Relaxed structures from a DFT study of an O vacancy holding one H in amorphous In-Zn oxide (In:Zn = 5:1)

They can include metastable forms and reference structures, such as a clean host or a free molecule. Learned potentials proposed many of the starting structures, and made any amorphous part.

A periodic cell (HIn60O101Zn12, charge +1), relaxed in r2SCAN:
174
Lattice="13.3101 0 0 0 13.3101 0 0 0 13.3101" pbc="T T T"
O 1.919 4.74 0.032
O 4.359 7.247 0.021
O 12.048 12.68 0.142
In 2.595 8.697 0.314
In 12.73 10.555 0.333
O 6.617 0.337 0.468
In 5.614 2.238 0.509
In 9.827 2.483 0.514
O 2.98 12.646 0.511
O 3.519 2.267 0.803
In 7.913 5.116 0.76
Zn 11.149 6.671 0.772
O 7.989 8.761 0.815
O 0.274 1.891 0.948
In 5.778 8.634 0.867
O 9.607 11.998 0.968
In 13.307 3.923 1.106
In 3.599 5.559 1.165
O 7.676 3.096 1.292
O 1.137 10.006 1.377
In 2.057 0.976 1.453
O 4.016 9.581 1.599
In 9.527 10.075 1.667
O 9.479 6.067 1.823
O 11.216 3.489 1.906
In 7.983 13.015 1.853
O 6.639 6.174 2
O 9.823 1.07 2.133
O 2.522 7.298 2.052
In 2.969 11.303 2.088
In 11.309 12.816 2.076
O 11.81 10.773 2.328
O 12.005 6.747 2.621
O 7.7 11.1 2.612
O 5.411 1.947 2.706
In 8.061 7.6 2.735
O 1.264 12.499 2.673
O 0.931 4.721 2.805
O 4.155 4.95 3.045
O 6.025 8.599 3.021
In 0.785 6.799 3.092
O 9.722 8.742 3.205
In 7.447 2.729 3.336
In 10.684 5.03 3.272
In 0.316 10.458 3.403
O 2.069 1.901 3.458
O 4.467 11.911 3.495
O 7.518 0.676 3.721
In 10.856 2.12 3.736
In 3.905 3.031 3.683
In 3.791 8.363 3.654
O 12.133 0.439 3.756
In 5.981 5.665 3.914
O 2.359 10.018 3.898
In 6.298 10.533 3.994
In 5.392 0.331 4.106
O 9.243 3.53 4.121
O 13.249 8.544 4.328
In 0.834 0.164 4.448
In 0.825 3.439 4.435
In 11.244 7.985 4.379
O 12.083 3.739 4.515
O 6.244 3.771 4.671
O 7.647 6.813 4.671
O 2.135 6.91 4.767
O 9.682 11.72 5.006
O 4.801 6.936 5.083
O 10.703 6.016 5.155
O 13.128 11.61 5.184
O 4.718 9.66 5.281
O 4.556 1.753 5.439
In 3.347 11.22 5.403
O 6.339 12.285 5.416
O 10.075 1.13 5.46
O 2.672 3.788 5.456
In 8.28 13.247 5.618
In 11.353 12.7 5.712
O 2.452 13.036 5.659
Zn 6.269 8.041 5.801
O 7.265 9.727 5.846
O 0.538 1.837 5.864
Zn 9.221 2.938 6.094
In 3.424 5.655 6.097
In 1.345 8.265 6.078
O 10.161 8.431 6.129
Zn 11.82 4.742 6.233
In 8.943 6.574 6.313
In 2.627 1.703 6.38
In 9.238 10.287 6.437
In 5.912 2.916 6.642
O 7.689 1.77 6.656
O 1.907 10.164 6.707
Zn 13.289 10.722 6.973
O 8.21 4.648 7.085
O 10.859 3.285 7.183
O 5.034 4.725 7.201
In 6.226 11.042 7.184
O 12.958 8.043 7.269
Zn 12.423 1.921 7.371
O 7.198 7.318 7.447
O 13.24 4.897 7.494
O 2.52 6.874 7.544
O 11.386 10.71 7.45
O 4.324 11.863 7.529
O 8.166 12.006 7.453
O 11.974 0.064 7.569
O 10.289 6.535 8.169
In 11.117 8.67 8.156
O 3.138 1.455 8.283
In 6.514 5.573 8.469
In 0.466 6.573 8.538
O 9.076 9.495 8.452
In 2.554 11.025 8.533
Zn 7.731 1.339 8.6
O 5.813 1.805 8.625
In 9.663 4.36 8.614
H 9.646 6.638 8.905
In 4.588 0.105 8.992
O 0.169 2.148 9.016
O 0.475 10.953 8.984
Zn 12.934 3.917 9.219
In 7.351 8.447 9.246
O 6.573 10.399 9.236
In 11.999 12.102 9.228
O 3.837 9.607 9.302
In 3.491 7.56 9.358
In 8.568 11.392 9.528
O 8.608 2.814 9.653
O 5.61 7.218 9.75
O 1.416 7.99 9.674
O 8.384 5.677 9.818
O 8.508 0.182 9.891
In 1.862 1.464 9.91
O 2.776 12.599 9.943
O 11.098 3.756 9.996
O 5.824 4.501 10.148
Zn 5.013 2.759 10.201
O 13.229 5.492 10.371
O 10.562 11.082 10.398
In 10.182 1.792 10.643
O 5.51 12.602 10.697
O 11.589 0.256 10.77
O 3.239 2.722 10.803
In 4.947 10.541 10.841
O 3.143 6.169 10.893
In 0.982 9.493 10.888
O 8.597 8.589 10.979
In 10.795 8.86 11.111
In 7.595 3.943 11.156
Zn 8.659 6.733 11.526
In 7.21 0.193 11.734
O 6.379 2.234 11.739
In 5.09 5.969 11.656
O 8.228 11.542 11.742
O 1.347 0.767 11.799
In 11.292 4.835 11.75
O 0.276 11.146 11.832
In 1.23 6.1 11.866
O 2.932 10.158 11.871
In 2.193 12.169 11.98
O 10.504 6.816 12.181
In 10.239 12.229 12.209
O 7.127 5.873 12.309
O 5.936 9.529 12.299
O 9.275 0.945 12.41
In 12.774 1.059 12.443
O 11.484 2.679 12.399
Zn 7.837 9.763 12.371
O 9.239 4.147 12.55
O 0.944 8.056 12.521
Zn 3.106 3.339 12.557
O 10.861 9.776 13.053
O 4.828 4.375 13.152
O 12.579 5.473 13.261

A periodic cell (HIn60O101Zn12, charge +1), relaxed in HSE06:
174
Lattice="13.3101 0 0 0 13.3101 0 0 0 13.3101" pbc="T T T"
O 1.948 4.725 0.074
O 4.388 7.257 0.063
O 12.038 12.681 0.117
In 12.711 10.564 0.331
In 2.604 8.678 0.373
O 6.644 0.333 0.47
In 5.636 2.213 0.516
In 9.817 2.467 0.517
O 2.938 12.624 0.5
O 3.561 2.195 0.74
In 7.92 5.104 0.772
Zn 11.158 6.651 0.781
O 7.976 8.77 0.819
O 0.322 1.91 0.88
In 5.775 8.685 0.879
O 9.61 11.987 0.968
In 0.004 3.915 1.136
In 3.632 5.567 1.177
O 7.665 3.093 1.305
In 2.073 0.979 1.439
O 1.112 9.995 1.369
O 4.007 9.587 1.636
In 9.505 10.071 1.655
O 9.487 6.044 1.829
O 11.221 3.474 1.912
In 7.989 13.005 1.86
O 6.673 6.137 2.04
O 9.824 1.061 2.121
O 2.536 7.29 2.102
In 2.966 11.316 2.094
In 11.308 12.82 2.053
O 11.823 10.799 2.32
O 12.022 6.728 2.633
O 7.701 11.105 2.622
O 5.397 1.946 2.72
In 8.056 7.592 2.735
O 1.272 12.519 2.657
O 0.907 4.723 2.831
O 4.173 4.928 3.039
O 6.043 8.608 3.013
In 0.79 6.793 3.126
O 9.735 8.718 3.158
In 7.444 2.724 3.341
In 10.694 5.019 3.277
O 2.072 1.931 3.427
In 0.311 10.458 3.394
O 4.479 11.916 3.482
O 12.129 0.452 3.725
O 7.509 0.677 3.715
In 10.851 2.121 3.726
In 3.907 3.031 3.703
In 3.79 8.38 3.663
In 5.982 5.66 3.933
O 2.345 10.039 3.886
In 6.298 10.54 3.997
In 5.384 0.331 4.106
O 9.245 3.522 4.107
O 13.225 8.557 4.328
In 0.835 0.173 4.42
In 11.23 7.978 4.373
In 0.831 3.438 4.45
O 12.09 3.725 4.524
O 6.262 3.771 4.672
O 7.639 6.828 4.681
O 2.098 6.918 4.815
O 9.662 11.726 5.032
O 10.691 6.018 5.144
O 4.784 6.93 5.071
O 4.706 9.658 5.237
O 13.12 11.649 5.153
O 10.055 1.131 5.428
O 4.56 1.76 5.442
In 3.339 11.208 5.4
O 6.335 12.296 5.412
O 2.676 3.79 5.465
O 2.481 13.042 5.585
In 8.267 13.256 5.62
In 11.334 12.716 5.677
O 0.564 1.82 5.849
Zn 6.273 8.043 5.792
O 7.246 9.749 5.862
Zn 9.226 2.943 6.094
In 3.42 5.66 6.112
In 1.298 8.277 6.098
O 10.145 8.437 6.112
Zn 11.818 4.749 6.242
In 8.939 6.58 6.316
In 2.637 1.675 6.371
In 9.234 10.292 6.452
In 5.914 2.92 6.637
O 7.684 1.779 6.662
O 1.915 10.155 6.701
Zn 13.304 10.843 6.956
O 8.22 4.665 7.099
O 10.852 3.296 7.196
O 5.055 4.728 7.194
In 6.236 11.071 7.192
O 12.939 7.983 7.275
Zn 12.434 1.91 7.377
O 11.381 10.7 7.431
O 11.915 0.072 7.536
O 13.242 4.918 7.5
O 7.194 7.319 7.454
O 4.323 11.841 7.53
O 8.154 12.023 7.457
O 2.544 6.856 7.574
In 11.129 8.683 8.146
O 10.265 6.551 8.165
O 3.094 1.363 8.272
In 6.518 5.58 8.478
O 9.073 9.511 8.451
In 2.544 10.993 8.55
Zn 7.707 1.358 8.616
O 5.777 1.792 8.619
In 9.664 4.37 8.623
In 0.507 6.578 8.555
H 9.627 6.654 8.897
O 0.479 11.141 8.875
In 4.58 0.077 8.997
O 0.176 2.168 9.011
Zn 12.928 3.939 9.212
In 7.351 8.465 9.229
O 6.577 10.406 9.234
In 11.967 12.125 9.201
O 3.849 9.618 9.341
In 3.508 7.578 9.362
In 8.558 11.406 9.527
O 1.437 8.116 9.569
O 8.62 2.819 9.667
O 8.379 5.656 9.825
O 5.62 7.223 9.751
O 8.481 0.185 9.898
In 1.853 1.46 9.901
O 11.099 3.792 10.014
O 2.837 12.531 9.982
Zn 5.005 2.768 10.203
O 5.824 4.51 10.153
O 0.006 5.506 10.355
O 10.548 11.114 10.386
O 11.571 0.276 10.748
In 10.17 1.799 10.656
O 5.534 12.605 10.691
O 3.218 2.724 10.785
O 3.155 6.228 10.916
In 4.947 10.569 10.852
O 8.584 8.576 10.967
In 1.06 9.401 11.001
In 10.787 8.867 11.091
In 7.587 3.942 11.159
Zn 8.659 6.724 11.521
In 7.211 0.191 11.734
O 1.298 0.703 11.73
O 6.383 2.237 11.75
In 5.098 5.979 11.668
O 8.232 11.543 11.739
In 11.254 4.811 11.786
O 0.284 11.068 11.82
In 1.26 6.025 11.898
O 2.939 10.129 11.93
In 2.173 12.137 11.973
O 10.501 6.786 12.192
In 10.223 12.238 12.196
O 7.133 5.851 12.323
O 5.92 9.584 12.327
Zn 7.827 9.757 12.349
O 9.27 0.937 12.409
In 12.764 1.059 12.421
O 11.455 2.653 12.397
Zn 3.134 3.332 12.556
O 9.223 4.119 12.565
O 1.009 7.967 12.558
O 10.866 9.761 13.044
O 4.818 4.39 13.146
O 12.583 5.421 13.252

A periodic cell (HIn60O101Zn12, charge +1), relaxed in r2SCAN:
174
Lattice="13.3101 0 0 0 13.3101 0 0 0 13.3101" pbc="T T T"
O 4.42 7.264 0.044
O 10.956 9.236 0.032
O 12.056 12.648 0.126
O 2.134 4.751 0.216
In 2.574 8.64 0.329
In 12.674 10.46 0.39
O 2.855 12.591 0.42
O 6.637 0.287 0.477
In 9.783 2.404 0.544
In 5.676 2.181 0.56
O 0.395 1.872 0.74
O 7.94 8.751 0.744
O 3.594 2.133 0.758
In 7.798 5.059 0.8
Zn 10.891 7.234 0.787
In 5.772 8.76 0.797
O 9.632 11.963 0.914
In 0.079 3.87 1.11
O 7.663 3.028 1.346
In 3.811 5.596 1.281
O 1.148 9.992 1.394
In 2.083 0.943 1.458
O 3.993 9.599 1.605
In 9.434 10.066 1.637
O 11.262 3.465 1.816
O 9.374 6.088 1.778
In 8.01 13.011 1.868
O 6.517 6.075 2.079
O 2.596 7.293 2.14
In 2.987 11.328 2.051
In 11.315 12.811 2.075
O 9.829 1.036 2.174
O 11.801 10.793 2.348
O 11.988 6.739 2.407
O 7.725 11.099 2.604
In 7.965 7.549 2.717
O 1.305 12.47 2.707
O 5.386 1.908 2.771
O 0.869 4.68 2.829
O 6.065 8.663 2.948
In 0.764 6.75 3.024
In 10.703 5.032 3.125
O 9.672 8.671 3.078
O 4.112 4.893 3.185
O 1.983 1.928 3.411
In 7.471 2.693 3.397
In 0.324 10.529 3.381
O 4.474 11.874 3.49
In 3.927 8.44 3.559
O 12.161 0.451 3.737
O 7.525 0.643 3.745
In 3.847 2.956 3.733
In 10.88 2.127 3.805
In 5.952 5.613 4.041
O 2.32 9.868 4.041
In 6.373 10.553 4.041
O 9.272 3.52 4.109
O 13.199 8.553 4.093
In 5.376 0.306 4.17
In 11.212 8.003 4.243
In 0.838 0.184 4.469
In 0.773 3.494 4.545
O 12.042 3.786 4.543
O 6.302 3.731 4.723
O 7.563 6.857 4.696
O 10.626 6.082 4.94
O 1.795 6.652 4.922
O 4.694 6.976 5.03
O 9.716 11.763 5.009
O 4.776 9.652 5.235
O 13.164 11.597 5.226
O 6.373 12.282 5.447
O 10.131 1.162 5.541
O 4.562 1.748 5.511
O 2.647 3.709 5.521
In 3.411 11.23 5.483
O 2.572 13.096 5.506
In 1.392 8.505 5.652
In 8.322 13.278 5.654
Zn 6.195 8.073 5.843
In 11.394 12.68 5.804
O 0.533 1.817 5.91
O 7.295 9.735 5.88
O 10.152 8.491 5.988
In 3.37 5.627 6.053
Zn 9.261 2.995 6.185
Zn 11.694 4.996 6.248
In 8.93 6.593 6.28
In 2.627 1.661 6.449
In 9.271 10.323 6.452
O 7.719 1.778 6.696
In 5.942 2.92 6.673
O 1.977 10.179 6.703
O 5.047 4.739 7.144
O 8.189 4.658 7.102
O 13.064 8.382 7.078
Zn 13.278 10.583 7.051
O 10.905 3.425 7.246
In 6.273 11.032 7.246
O 13.292 5.162 7.334
Zn 12.362 1.986 7.386
O 7.149 7.325 7.441
O 11.339 10.737 7.474
O 4.346 11.79 7.492
O 8.221 12.001 7.472
O 11.95 0.132 7.645
O 2.774 6.811 7.62
O 10.494 6.421 7.785
In 11.075 8.492 7.973
In 0.748 6.875 8.18
O 2.923 1.175 8.378
In 6.5 5.56 8.466
O 9.162 9.42 8.454
Zn 7.712 1.378 8.645
O 5.74 1.771 8.616
In 2.545 10.613 8.649
In 9.689 4.632 8.663
In 4.531 0.006 8.975
O 0.11 2.495 8.982
Zn 12.754 4.256 8.971
O 0.493 11.046 8.958
O 4.204 9.499 9.159
In 12.01 12.068 9.231
In 7.429 8.4 9.251
O 6.723 10.389 9.267
In 3.642 7.549 9.401
O 1.634 8.424 9.352
In 8.642 11.393 9.531
O 8.665 2.896 9.626
O 8.625 0.222 9.858
In 1.738 1.801 9.918
O 8.298 5.712 9.854
O 5.715 7.159 9.855
O 11.143 4.037 10.052
O 5.776 4.462 10.146
O 0.138 5.941 10.103
O 3.195 12.006 10.112
Zn 5.019 2.691 10.239
H 12.646 6.426 10.363
O 10.614 11.008 10.497
In 10.17 1.808 10.585
O 5.717 12.674 10.563
O 11.551 0.246 10.733
In 4.951 10.665 10.748
O 3.221 2.847 10.845
O 3.146 6.198 10.928
O 8.658 8.592 11.016
In 0.842 9.253 10.993
In 7.577 3.953 11.128
In 10.837 8.81 11.119
O 1.235 0.524 11.436
Zn 8.658 6.732 11.539
In 7.243 0.211 11.725
In 5.118 5.944 11.68
O 8.273 11.569 11.723
O 6.387 2.232 11.751
O 0.147 10.972 11.849
O 2.801 9.931 11.894
In 2.087 11.977 11.912
In 11.103 4.692 11.999
In 1.337 5.924 11.973
O 10.504 6.717 12.216
In 10.234 12.336 12.168
O 11.378 2.537 12.344
O 7.138 5.87 12.34
O 5.894 9.737 12.293
Zn 7.809 9.8 12.299
O 9.22 0.944 12.401
In 12.797 1 12.36
O 9.143 4.058 12.622
O 0.914 7.862 12.585
Zn 3.224 3.361 12.652
O 12.894 5.107 12.862
O 4.955 4.355 13.237

A periodic cell (HIn60O101Zn12, charge +1), relaxed in HSE06:
174
Lattice="13.3101 0 0 0 13.3101 0 0 0 13.3101" pbc="T T T"
O 10.945 9.25 0.037
O 4.44 7.266 0.084
O 12.038 12.65 0.104
O 2.158 4.733 0.24
In 2.566 8.628 0.388
In 12.657 10.47 0.394
O 2.805 12.57 0.409
O 6.652 0.29 0.478
In 9.784 2.398 0.533
In 5.692 2.174 0.558
O 0.413 1.873 0.704
O 3.626 2.068 0.699
O 7.906 8.768 0.744
In 7.816 5.054 0.807
Zn 10.866 7.247 0.814
In 5.753 8.793 0.804
O 9.629 11.957 0.919
In 0.081 3.856 1.116
O 7.658 3.032 1.349
In 3.822 5.594 1.284
In 2.092 0.947 1.434
O 1.127 9.993 1.398
O 3.978 9.606 1.638
In 9.39 10.069 1.623
O 11.265 3.465 1.806
O 9.374 6.077 1.795
In 8.015 13.014 1.867
O 6.551 6.046 2.11
In 2.991 11.344 2.052
In 11.317 12.821 2.056
O 9.838 1.036 2.154
O 2.599 7.289 2.181
O 11.821 10.827 2.345
O 11.999 6.724 2.425
O 7.716 11.114 2.612
In 7.952 7.543 2.72
O 1.323 12.478 2.709
O 5.375 1.915 2.775
O 0.853 4.68 2.83
O 6.062 8.665 2.947
O 9.682 8.646 3.017
In 10.711 5.025 3.127
In 0.77 6.74 3.056
O 4.133 4.88 3.17
O 2.001 1.938 3.385
In 7.471 2.703 3.393
In 0.326 10.537 3.369
O 4.475 11.889 3.485
In 3.921 8.447 3.58
O 12.166 0.465 3.711
O 7.526 0.659 3.728
In 3.853 2.963 3.748
In 10.879 2.129 3.79
In 6.36 10.562 4.036
O 9.279 3.515 4.087
In 5.95 5.612 4.056
O 13.172 8.564 4.086
O 2.301 9.872 4.058
In 5.378 0.312 4.156
In 11.194 7.993 4.221
In 0.845 0.184 4.454
In 0.786 3.473 4.527
O 12.059 3.77 4.531
O 6.317 3.733 4.724
O 7.561 6.865 4.703
O 10.629 6.079 4.937
O 1.792 6.688 4.96
O 4.687 6.966 5.038
O 9.707 11.777 5.027
O 4.769 9.662 5.209
O 13.155 11.624 5.206
O 6.385 12.298 5.423
O 10.117 1.166 5.507
O 4.555 1.75 5.504
O 2.647 3.721 5.52
In 3.406 11.226 5.507
O 2.57 13.088 5.496
In 1.342 8.543 5.639
In 8.316 13.292 5.643
Zn 6.207 8.076 5.838
In 11.383 12.703 5.779
O 0.557 1.807 5.889
O 7.282 9.756 5.88
O 10.14 8.508 5.952
In 3.364 5.637 6.087
Zn 9.262 3.004 6.183
Zn 11.708 4.987 6.24
In 8.931 6.595 6.28
In 2.628 1.643 6.444
In 9.266 10.333 6.45
O 7.713 1.785 6.693
In 5.933 2.912 6.666
O 1.997 10.165 6.721
Zn 13.289 10.665 7.03
O 5.07 4.735 7.143
O 8.212 4.674 7.112
O 13.074 8.397 7.102
O 10.906 3.435 7.24
In 6.294 11.063 7.236
Zn 12.371 1.985 7.401
O 13.276 5.212 7.352
O 7.151 7.322 7.447
O 11.335 10.729 7.463
O 4.38 11.792 7.487
O 8.22 12.014 7.469
O 11.898 0.141 7.624
O 2.783 6.753 7.7
O 10.46 6.469 7.792
In 11.073 8.516 7.931
In 0.76 6.904 8.191
O 2.916 1.156 8.371
O 9.162 9.43 8.438
In 6.512 5.56 8.473
Zn 7.696 1.395 8.649
O 5.718 1.762 8.607
In 9.71 4.65 8.662
In 2.492 10.562 8.696
O 0.505 11.203 8.869
O 0.149 2.517 8.961
Zn 12.788 4.278 8.985
In 4.512 13.298 8.968
In 7.44 8.407 9.232
O 4.184 9.494 9.188
In 11.983 12.076 9.21
O 6.728 10.386 9.253
In 3.653 7.548 9.435
O 1.625 8.471 9.382
In 8.634 11.4 9.526
O 8.695 2.894 9.636
O 8.59 0.219 9.866
In 1.738 1.776 9.913
O 8.301 5.682 9.858
O 5.729 7.16 9.86
O 11.168 4.115 10.043
O 0.199 5.971 10.115
O 3.199 11.961 10.129
Zn 5.015 2.703 10.234
O 5.792 4.467 10.154
H 12.695 6.42 10.382
O 10.593 11.028 10.479
O 5.706 12.681 10.55
In 10.132 1.769 10.604
O 11.533 0.244 10.72
In 4.974 10.675 10.722
O 3.206 2.834 10.835
O 3.174 6.221 10.971
O 8.656 8.577 11
In 7.587 3.945 11.127
In 10.843 8.813 11.122
In 0.857 9.152 11.102
O 1.204 0.489 11.406
Zn 8.674 6.716 11.527
In 7.228 0.2 11.725
In 5.144 5.945 11.697
O 8.263 11.563 11.717
O 6.399 2.23 11.751
O 0.135 10.911 11.841
In 2.059 11.941 11.904
In 11.105 4.684 11.999
In 1.369 5.876 11.989
O 2.753 9.894 11.953
In 10.217 12.324 12.164
In 12.785 0.996 12.342
O 11.355 2.514 12.317
O 7.156 5.85 12.349
O 10.505 6.693 12.25
O 5.864 9.772 12.305
Zn 7.781 9.782 12.268
O 9.209 0.921 12.411
Zn 3.244 3.349 12.65
O 9.148 4.042 12.625
O 0.939 7.78 12.664
O 12.932 5.007 12.809
O 4.954 4.359 13.237

A periodic cell (HIn60O101Zn12, charge +1), relaxed in r2SCAN:
174
Lattice="13.3101 0 0 0 13.3101 0 0 0 13.3101" pbc="T T T"
O 12.153 12.561 0.002
O 1.942 4.764 0.092
O 4.431 7.265 0.135
In 12.799 10.348 0.265
O 6.663 0.36 0.494
In 5.618 2.27 0.546
In 9.857 2.503 0.492
In 2.65 8.625 0.506
O 2.94 12.677 0.523
O 3.53 2.192 0.654
Zn 11.246 6.964 0.703
O 0.331 1.893 0.823
In 7.989 5.119 0.804
O 8.026 8.804 0.82
O 9.698 11.92 0.835
In 5.842 8.73 0.857
In 0.046 3.939 1.11
In 3.618 5.558 1.241
O 7.678 3.092 1.302
O 1.181 10.004 1.439
In 2.084 1.019 1.492
O 4.093 9.601 1.714
In 9.623 10.044 1.688
O 9.539 6.156 1.782
In 8.093 13.033 1.826
O 11.247 3.49 1.887
In 11.436 12.815 1.939
O 9.896 1.021 2.043
O 6.695 6.138 2.073
In 2.968 11.321 2.076
O 2.593 7.29 2.234
O 11.834 10.768 2.268
O 12.053 6.833 2.613
O 7.842 11.137 2.594
O 5.346 1.982 2.722
O 1.246 12.492 2.684
In 8.102 7.582 2.773
O 0.914 4.692 2.852
O 6.126 8.65 3.042
O 4.128 4.956 3.133
In 10.761 5.104 3.206
In 0.777 6.775 3.156
In 7.433 2.753 3.347
O 9.709 8.777 3.282
In 0.323 10.474 3.413
O 2.04 1.949 3.46
O 4.448 11.916 3.47
O 12.131 0.477 3.672
O 7.51 0.693 3.681
In 10.849 2.178 3.68
In 3.927 8.465 3.653
In 3.888 3.044 3.802
O 2.385 9.966 3.939
In 5.959 5.696 3.964
In 6.456 10.564 3.986
In 5.367 0.343 4.071
O 9.23 3.581 4.072
In 0.824 0.225 4.419
O 13.232 8.615 4.395
In 11.229 8.061 4.462
In 0.773 3.52 4.576
O 12.031 3.791 4.568
O 6.202 3.783 4.669
O 7.618 6.824 4.733
O 10.642 6.109 5.04
O 1.871 6.672 4.957
O 4.738 7.018 5.092
O 9.612 11.725 5.191
O 13.084 11.664 5.164
O 10.01 1.17 5.34
O 6.32 12.277 5.332
O 4.822 9.761 5.371
In 3.329 11.23 5.377
O 4.576 1.743 5.507
O 2.661 3.729 5.562
In 11.312 12.792 5.579
O 2.464 13.055 5.574
In 8.211 13.277 5.638
Zn 6.335 8.048 5.826
O 7.384 9.722 5.834
O 0.524 1.815 5.896
Zn 9.219 2.975 6.073
In 3.377 5.659 6.114
In 1.322 8.271 6.097
Zn 11.654 4.932 6.349
O 10.124 8.491 6.261
In 2.639 1.639 6.439
In 8.949 6.572 6.362
O 7.681 1.801 6.648
In 5.955 3.009 6.647
O 1.905 10.156 6.706
In 9.268 10.369 6.708
Zn 13.277 10.831 6.949
In 6.084 10.904 7.027
O 8.058 4.644 7.107
O 10.787 3.32 7.195
O 4.992 4.782 7.217
Zn 12.294 1.94 7.281
O 13.28 4.775 7.418
O 13.023 7.977 7.357
O 11.698 0.119 7.501
O 7.222 7.386 7.514
O 4.275 11.845 7.508
O 7.846 12.095 7.489
O 2.513 6.85 7.616
O 11.423 10.591 7.629
O 10.518 6.27 7.834
In 11.14 8.415 8.201
O 2.95 1.033 8.345
In 6.482 5.617 8.504
In 0.459 6.417 8.525
In 2.553 11.097 8.512
Zn 7.702 1.439 8.598
O 5.729 1.844 8.604
In 9.601 4.533 8.639
O 8.971 9.849 8.757
O 0.565 11.467 8.751
In 4.682 0.048 8.997
O 0.005 2.069 8.99
Zn 12.761 3.857 9.116
O 6.19 10.196 9.124
In 11.971 12.168 9.137
In 7.378 8.459 9.334
In 3.45 7.372 9.416
In 7.881 11.626 9.546
O 8.531 2.905 9.633
O 3.27 9.456 9.624
O 8.267 5.72 9.834
O 5.565 7.242 9.81
O 8.61 0.294 9.853
In 1.764 1.686 9.871
H 10.124 10.551 9.95
O 11.002 3.735 9.988
O 1.263 7.583 9.982
Zn 4.996 2.787 10.207
O 5.775 4.529 10.19
O 3.347 12.138 10.241
O 13.212 5.262 10.418
O 6.01 12.55 10.425
In 10.143 1.828 10.548
O 10.842 10.876 10.553
O 11.507 0.218 10.729
O 3.191 2.828 10.754
In 4.791 10.527 10.851
O 3.182 6.076 11.027
In 1.444 9.299 11.008
In 10.884 8.537 11.139
O 8.631 8.553 11.059
In 7.57 3.976 11.171
O 1.286 0.585 11.53
Zn 8.639 6.682 11.52
In 5.124 5.986 11.745
O 0.383 10.895 11.742
O 8.309 11.572 11.677
In 7.281 0.321 11.789
O 6.334 2.26 11.752
In 11.368 4.76 11.763
In 1.188 6.082 11.859
In 2.167 12.09 12.034
O 10.488 6.655 12.109
In 10.248 12.333 12.11
O 3.064 10.114 12.23
O 5.979 9.651 12.282
O 9.282 0.993 12.385
In 12.808 1.03 12.361
O 11.511 2.632 12.366
O 7.133 5.861 12.382
Zn 7.896 9.803 12.366
Zn 3.127 3.421 12.542
O 9.235 4.117 12.553
O 1.034 8 12.685
O 4.839 4.381 13.229
O 12.606 5.505 13.279
O 11.132 9.092 13.28
